Relaxed structures: NaSrLaBr6

One point defect at a time was put into NaSrLaBr6: Br vacancy (next to 8 Br, 2 La, 1 Na and 1 Sr); H interstitial. The perfect cell has 27 atoms. Its lattice was held, and the atoms relaxed.

NaSrLaBr6 (P3), relaxed in r2SCAN+D3(BJ):
{"group": "P3", "cell": {"a": 8.006, "c": 4.665}, "sites": [["Br", "3d", 0.0761, 0.3764, 0.2574], ["Br", "3d", 0.3878, 0.2977, 0.7566], ["La", "1c", "2/3", "1/3", 0.2549], ["Na", "1a", 0, 0, 0.0014], ["Sr", "1b", "1/3", "2/3", 0.7583]]}

A neutral Br vacancy (next to 8 Br, 2 La, 1 Na and 1 Sr) in NaSrLaBr6 (P3), 27-atom cell, spin-polarized, relaxed in HSE06:
26
Lattice="8.0818 0 4.6951 -4.0409 6.9991 4.6951 -4.0409 -6.9991 4.6951" pbc="T T T"
Br 1.007 2.526 3.319
Br 1.844 -2.04 3.37
Br -2.763 -0.555 3.479
Br -3.012 -4.521 3.745
Na 0.025 0.018 4.623
Sr 4.03 -2.258 5.788
Br 2.798 0.671 5.824
Br -1.934 2.008 5.849
Br 6.122 2.079 5.844
Br -4.954 4.269 5.817
Sr 0.038 4.456 5.806
Br -0.784 -2.576 5.882
Sr -4.026 -2.316 5.868
Br 1.133 6.512 7.998
La 0.068 -4.573 8.115
Br 1.909 -2.096 8.22
La 4.037 2.297 8.202
Br 0.93 2.624 8.19
Br -6.253 -2.13 8.272
La -4.004 2.424 8.304
Br -2.936 -0.495 8.401
Na 3.832 6.918 9.258
Na -0.005 -0.007 9.371
Br -0.833 -2.726 10.533
Br -1.856 2.189 10.537
Br 2.805 0.661 10.551

A neutral Br vacancy (next to 8 Br, 2 La, 1 Na and 1 Sr) in NaSrLaBr6 (P3), 27-atom cell, spin-polarized, relaxed in PBEsol:
26
Lattice="7.9784 0 4.6027 -3.9892 6.9095 4.6027 -3.9892 -6.9095 4.6027" pbc="T T T"
Br 1.833 -2.007 3.312
Br 0.974 2.495 3.275
Br -2.716 -0.554 3.414
Br -3.019 -4.401 3.585
Na 0.021 -0.005 4.556
Sr -3.97 -2.282 5.75
Sr 3.979 -2.271 5.698
Br 2.759 0.651 5.722
Br -1.902 1.99 5.742
Br 6.067 2.057 5.738
Br -4.867 4.233 5.702
Sr 0.039 4.425 5.694
Br -0.792 -2.598 5.76
Br 1.133 6.41 7.87
La 0.057 -4.531 8.006
La 3.991 2.274 8.043
Br 0.904 2.594 8.038
Br -6.153 -2.086 8.098
Br 1.871 -2.055 8.053
La -3.957 2.395 8.074
Br -2.871 -0.504 8.196
Na 3.832 6.856 9.07
Na -0.025 0.001 9.181
Br -0.819 -2.679 10.346
Br -1.877 2.132 10.327
Br 2.757 0.648 10.353

A neutral Br vacancy (next to 8 Br, 2 La, 1 Na and 1 Sr) in NaSrLaBr6 (P3), 27-atom cell, spin-polarized, relaxed in r2SCAN:
26
Lattice="8.0697 0 4.6932 -4.0349 6.9886 4.6932 -4.0349 -6.9886 4.6932" pbc="T T T"
Br 0.986 2.513 3.324
Br 1.846 -2.01 3.358
Br -2.744 -0.564 3.477
Br -3.034 -4.5 3.718
Na 0.022 0.009 4.631
Sr 4.021 -2.271 5.796
Br 2.778 0.655 5.83
Br -1.921 2.003 5.843
Br -4.943 4.274 5.807
Sr 0.043 4.454 5.803
Br -0.79 -2.57 5.881
Sr -4.017 -2.308 5.868
Br 6.125 2.075 5.851
Br 1.151 6.486 8.009
La 0.063 -4.575 8.126
Br 1.906 -2.079 8.219
La 4.03 2.293 8.197
Br 0.912 2.616 8.186
Br -6.235 -2.1 8.272
La -4.001 2.422 8.276
Br -2.908 -0.507 8.382
Na 3.834 6.914 9.259
Na -0.01 -0.006 9.368
Br -0.827 -2.709 10.539
Br 2.786 0.651 10.545
Br -1.853 2.172 10.53

A neutral Br vacancy (next to 8 Br, 2 La, 1 Na and 1 Sr) in NaSrLaBr6 (P3), 27-atom cell, spin-polarized, relaxed in r2SCAN+D3(BJ):
26
Lattice="8.0061 0 4.6645 -4.0031 6.9335 4.6645 -4.0031 -6.9335 4.6645" pbc="T T T"
Br 1.827 -1.976 3.33
Br 0.965 2.479 3.294
Br -2.713 -0.561 3.453
Br -3.026 -4.463 3.682
Na 0.019 0.011 4.615
Br -0.786 -2.548 5.844
Sr -3.989 -2.288 5.828
Sr 3.99 -2.259 5.761
Br 2.745 0.645 5.793
Br -1.901 1.986 5.808
Br 6.08 2.057 5.816
Br -4.902 4.246 5.777
Sr 0.04 4.434 5.765
Br 1.167 6.427 7.968
La 0.056 -4.553 8.071
La 3.997 2.279 8.147
Br 0.894 2.588 8.132
Br -6.188 -2.061 8.221
Br 1.884 -2.055 8.162
La -3.972 2.397 8.225
Br -2.861 -0.511 8.313
Na 3.829 6.869 9.244
Na -0.008 -0.01 9.317
Br -0.819 -2.683 10.472
Br 2.751 0.642 10.485
Br -1.832 2.142 10.465

A neutral H interstitial in NaSrLaBr6 (P3), 27-atom cell, spin-polarized, relaxed in HSE06:
28
Lattice="8.0818 0 4.6951 -4.0409 6.9991 4.6951 -4.0409 -6.9991 4.6951" pbc="T T T"
Na 0.021 0.005 0.028
H -0.99 -2.443 3.467
Br 1.836 -2.124 3.578
Br -2.747 -0.547 3.59
Br 0.933 2.618 3.6
Na 0.006 0.002 4.795
Br -4.884 4.271 5.828
Br -1.249 -6.358 5.921
Sr 4.03 -2.357 5.909
Sr -4.036 -2.342 5.947
Br 2.802 0.614 5.936
Br -1.962 2.095 5.92
Br 6.145 2.064 5.929
Sr 0.007 4.659 5.91
Br -0.827 -2.741 6.016
La 0.01 -4.69 8.294
Br 4.975 -4.348 8.276
Br 1.853 -2.153 8.298
Br -6.239 -2.143 8.261
Br -2.754 -0.534 8.283
La 4.049 2.311 8.264
La -4.048 2.362 8.292
Br 0.925 2.627 8.257
Br 1.28 6.468 8.264
Na 0.005 -0.018 9.438
Br -0.828 -2.76 10.621
Br 2.797 0.645 10.612
Br -1.947 2.087 10.621

A neutral H interstitial in NaSrLaBr6 (P3), 27-atom cell, spin-polarized, relaxed in PBEsol:
28
Lattice="7.9784 0 4.6027 -3.9892 6.9095 4.6027 -3.9892 -6.9095 4.6027" pbc="T T T"
Na 0.024 0.011 0.035
H -1.002 -2.44 3.403
Br 1.819 -2.082 3.498
Br -2.699 -0.561 3.509
Br 0.914 2.59 3.52
Na 0.007 -0.005 4.696
Br -4.823 4.228 5.735
Br -1.237 -6.281 5.811
Sr -3.984 -2.312 5.826
Sr 3.973 -2.326 5.789
Br 2.76 0.603 5.825
Br 6.076 2.037 5.82
Br -1.924 2.063 5.805
Sr 0.008 4.601 5.792
Br -0.817 -2.691 5.889
La 0.012 -4.631 8.13
Br 4.895 -4.29 8.107
Br -6.16 -2.104 8.1
Br 1.831 -2.115 8.127
Br -2.714 -0.539 8.114
La -3.999 2.34 8.127
La 4.001 2.281 8.103
Br 0.908 2.601 8.094
Br 1.275 6.373 8.101
Na 0.002 -0.015 9.259
Br -0.817 -2.716 10.416
Br 2.757 0.629 10.404
Br -1.914 2.057 10.417

A neutral H interstitial in NaSrLaBr6 (P3), 27-atom cell, spin-polarized, relaxed in r2SCAN:
28
Lattice="8.0697 0 4.6932 -4.0349 6.9886 4.6932 -4.0349 -6.9886 4.6932" pbc="T T T"
H -0.93 -2.48 3.316
Br 1.844 -2.108 3.583
Br -2.739 -0.547 3.593
Br 0.912 2.606 3.6
Na -4.015 -6.967 4.713
Na -0.003 -0.012 4.803
Br -4.883 4.302 5.826
Br -1.264 -6.361 5.924
Sr -4.028 -2.339 5.948
Sr 4.014 -2.346 5.915
Br 2.781 0.61 5.939
Br -1.951 2.089 5.926
Br 6.145 2.057 5.928
Sr 0.004 4.649 5.914
Br -0.828 -2.728 6.015
La 0.003 -4.679 8.293
Br 4.952 -4.342 8.272
Br -6.231 -2.126 8.26
Br 1.849 -2.13 8.3
Br -2.736 -0.546 8.287
La -4.038 2.349 8.306
La 4.045 2.303 8.261
Br 0.913 2.622 8.265
Br 1.284 6.452 8.262
Na 0.007 -0.016 9.451
Br -0.832 -2.742 10.624
Br 2.783 0.642 10.619
Br -1.93 2.076 10.629

A neutral H interstitial in NaSrLaBr6 (P3), 27-atom cell, spin-polarized, relaxed in r2SCAN+D3(BJ):
28
Lattice="8.0061 0 4.6645 -4.0031 6.9335 4.6645 -4.0031 -6.9335 4.6645" pbc="T T T"
Na 0.02 0.016 0.032
H -0.944 -2.436 3.341
Br 1.826 -2.078 3.554
Br -2.706 -0.548 3.565
Br 0.896 2.578 3.573
Na -0.001 -0.011 4.782
Br -4.841 4.269 5.793
Br -1.262 -6.315 5.888
Sr -3.995 -2.322 5.907
Sr 3.987 -2.33 5.873
Br 2.751 0.599 5.902
Br 6.107 2.034 5.894
Br -1.925 2.064 5.889
Sr 0.004 4.613 5.873
Br -0.819 -2.694 5.98
La 0.006 -4.644 8.241
Br 4.903 -4.318 8.217
Br -6.184 -2.095 8.205
Br 1.834 -2.102 8.244
Br -2.703 -0.543 8.23
La -4.007 2.332 8.248
La 4.011 2.287 8.211
Br 0.894 2.591 8.207
Br 1.289 6.394 8.207
Na 0.007 -0.017 9.402
Br -0.824 -2.709 10.557
Br 2.751 0.629 10.553
Br -1.906 2.053 10.562
